Relaxed structures: I4/mcm V5Si3(110) on I4/mmm TiAl3(101)

4 cells of V5Si3(110) on 7 of TiAl3(101), with [001] along [10-1]; the film is strained by +1.1% and −0.2% in the plane and −0.1% along its normal. The learned potential PET-MAD placed the film on the substrate, for up to three pairs of terminations. DFT then relaxed up to 6 Å on each side of the interface, with the rest of the substrate held and the rest of the film rigid, and the same atoms of each slab alone.

The interface (Al84Si48Ti28V80), relaxed in r2SCAN+rVV10:
240
Lattice="0 9.3611 0 -13.3547 4.6806 0 0 0 40.32" pbc="T T F"
Al -0.001 0.334 6.97
Al -9.54 5.015 6.97
Al -5.724 5.015 6.97
Al -1.909 5.015 6.97
Al -11.448 9.695 6.97
Al -7.632 9.695 6.97
Al -3.817 9.695 6.97
Ti -7.633 3.157 7.759
Ti -3.817 3.157 7.759
Ti -0.002 3.157 7.759
Ti -9.541 7.838 7.759
Ti -5.725 7.838 7.759
Ti -1.91 7.838 7.759
Ti -11.449 12.518 7.759
Al -1.907 1.221 8.581
Al -11.447 5.902 8.581
Al -7.631 5.902 8.581
Al -3.815 5.902 8.581
Al 0 5.902 8.581
Al -9.539 10.582 8.581
Al -5.723 10.582 8.581
Al -9.539 3.916 9.515
Al -5.723 3.916 9.515
Al -1.908 3.916 9.515
Al -11.447 8.596 9.515
Al -7.631 8.596 9.515
Al -3.816 8.596 9.515
Al 0 8.596 9.515
Al -3.818 1.968 10.354
Al -0.003 1.968 10.354
Al -9.541 6.649 10.354
Al -5.726 6.649 10.354
Al -1.91 6.649 10.354
Al -11.449 11.329 10.354
Al -7.634 11.329 10.354
Ti -11.447 4.698 11.233
Ti -7.631 4.698 11.233
Ti -3.816 4.698 11.233
Ti 0 4.698 11.233
Ti -9.539 9.378 11.233
Ti -5.724 9.378 11.233
Ti -1.908 9.378 11.233
Al -5.723 2.744 12.091
Al -1.908 2.744 12.091
Al -11.447 7.424 12.091
Al -7.631 7.424 12.091
Al -3.816 7.424 12.091
Al 0 7.424 12.091
Al -9.539 12.105 12.091
Al 0 0.792 12.962
Al -9.539 5.473 12.962
Al -5.723 5.473 12.962
Al -1.908 5.473 12.962
Al -11.447 10.153 12.962
Al -7.631 10.153 12.962
Al -3.816 10.153 12.962
Al -7.631 3.522 13.833
Al -3.816 3.521 13.833
Al 0 3.522 13.833
Al -9.539 8.202 13.833
Al -5.723 8.202 13.833
Al -1.908 8.202 13.833
Al -11.447 12.883 13.833
Ti -1.903 1.575 14.716
Ti -3.771 6.238 14.69
Ti -11.447 6.262 14.657
Ti -7.635 6.256 14.717
Ti -13.347 10.938 14.737
Ti -9.545 10.938 14.737
Ti -5.765 10.919 14.689
Al -5.722 4.268 15.543
Al -3.816 8.948 15.543
Al -9.512 4.297 15.57
Al -1.862 4.307 15.552
Al -7.675 8.988 15.55
Al -0.027 8.977 15.571
Al -11.447 9.049 15.675
Al -3.91 2.312 16.372
Al -5.625 6.993 16.372
Al -13.303 7.136 16.41
Al -9.589 7.136 16.41
Al -11.445 11.726 16.503
Al -1.87 7.023 16.563
Al -7.666 11.704 16.56
Al -11.445 5.173 17.084
Al -3.792 5.071 17.178
Al -5.744 9.75 17.176
Al -7.551 5.004 17.29
Al -1.986 9.685 17.29
Al -0.122 5.061 17.564
Al -9.41 9.742 17.566
Ti -2.048 3.01 17.957
Ti -7.488 7.69 17.954
Ti -13.276 12.574 18.329
Ti -9.612 12.575 18.329
Ti -5.654 3.114 18.368
Ti -3.882 7.795 18.37
Ti -11.442 7.795 18.601
Al -0.214 1.288 18.835
Al -9.32 5.969 18.837
Al -5.671 5.896 18.99
Al -11.443 10.595 19.012
Al -3.866 10.576 18.99
Al -11.445 4.784 19.469
Al -3.401 4.558 19.608
Al -6.14 9.244 19.605
Al -1.487 6.258 19.73
Al -8.055 10.942 19.738
Al -7.598 4.273 20.089
Al -1.939 8.954 20.088
Al -0.845 3.498 20.177
Al -8.686 8.183 20.174
V -5.917 2.388 21.185
V -3.295 2.478 21.238
V -3.621 7.067 21.185
V -6.237 7.162 21.238
Si -11.445 12.293 21.176
V -12.966 5.275 21.341
V -9.925 5.272 21.342
Si -11.447 7.583 21.335
V -12.692 9.958 21.277
V -10.198 9.953 21.28
Si -4.979 4.837 21.392
Si -4.559 9.515 21.39
V -2.4 4.903 22.069
V -0.491 7.529 22.058
V -7.137 9.588 22.071
V -9.044 12.211 22.062
V -0.381 2.776 22.548
V -7.14 4.901 22.518
V -9.155 7.456 22.546
V -2.396 9.579 22.52
V -11.445 11.007 23.449
Si -6.98 2.5 23.469
Si -0.323 5.212 23.506
Si -2.555 7.178 23.468
Si -9.213 9.892 23.506
V -11.447 13.314 23.513
Si -0.254 0.427 23.644
Si -2.601 2.632 23.584
V -4.796 3.755 23.588
Si -9.283 5.106 23.644
V -4.782 6.083 23.563
V -11.445 6.315 23.559
Si -6.935 7.316 23.584
V -4.737 8.435 23.587
V -11.445 8.671 23.593
V -4.755 10.764 23.562
V -2.426 4.967 24.837
V -0.456 7.45 24.834
V -7.109 9.651 24.838
V -9.08 12.129 24.835
V -0.423 2.739 24.898
V -7.092 5.011 24.904
V -9.111 7.416 24.898
V -2.443 9.688 24.903
Si -11.445 12.085 25.707
V -6.123 2.649 25.844
Si -4.757 4.973 25.763
V -3.412 7.33 25.844
Si -11.444 7.45 25.765
Si -4.778 9.653 25.763
V -3.422 2.671 25.9
V -12.782 5.042 25.917
V -10.107 5.042 25.918
V -6.114 7.35 25.9
V -12.805 9.775 25.855
V -10.085 9.775 25.854
Si -1.428 3.867 26.85
Si -8.106 6.207 26.85
Si -1.428 8.548 26.85
Si -8.106 10.888 26.85
Si -1.429 1.528 26.853
Si -8.106 3.868 26.853
Si -1.429 6.208 26.853
Si -8.106 8.549 26.853
V -6.11 5.038 27.837
V -3.425 5.032 27.837
V -12.787 7.378 27.837
V -10.102 7.372 27.837
V -6.11 9.719 27.837
V -3.425 9.712 27.837
V -12.787 12.059 27.837
V -10.102 12.052 27.837
Si -4.767 2.694 27.958
Si -11.444 5.034 27.958
Si -4.767 7.374 27.958
Si -11.444 9.714 27.958
V -0.423 0.356 28.817
V -7.101 2.696 28.817
V -2.436 2.696 28.815
V -9.113 5.037 28.815
V -0.423 5.037 28.817
V -7.101 7.377 28.817
V -2.436 7.377 28.815
V -9.113 9.717 28.815
Si -0.31 2.694 30.133
Si -6.988 5.035 30.133
Si -2.552 5.037 30.133
Si -9.229 7.377 30.133
Si -0.31 7.375 30.133
Si -6.988 9.715 30.133
Si -2.552 9.717 30.133
Si -9.229 12.057 30.133
V -4.77 3.864 30.166
V -11.447 6.204 30.166
V -4.771 6.206 30.167
V -11.449 8.546 30.167
V -4.77 8.544 30.166
V -11.447 10.884 30.166
V -4.771 10.886 30.167
V -11.449 13.227 30.167
V -0.423 0.356 31.438
V -7.1 2.696 31.438
V -2.437 2.698 31.439
V -9.114 5.038 31.439
V -0.423 5.037 31.438
V -7.1 7.377 31.438
V -2.437 7.379 31.439
V -9.114 9.719 31.439
Si -4.769 2.696 32.439
Si -11.446 5.037 32.439
V -6.112 5.036 32.407
V -3.426 5.036 32.406
V -12.789 7.377 32.407
V -10.104 7.376 32.406
Si -4.769 7.377 32.439
Si -11.446 9.717 32.439
V -6.112 9.717 32.407
V -3.426 9.716 32.406
V -12.789 12.057 32.407
V -10.104 12.056 32.406
Si -1.433 1.528 33.418
Si -8.111 3.868 33.418
Si -1.429 3.868 33.424
Si -8.106 6.208 33.424
Si -1.433 6.208 33.418
Si -8.111 8.549 33.418
Si -1.429 8.549 33.424
Si -8.106 10.889 33.424
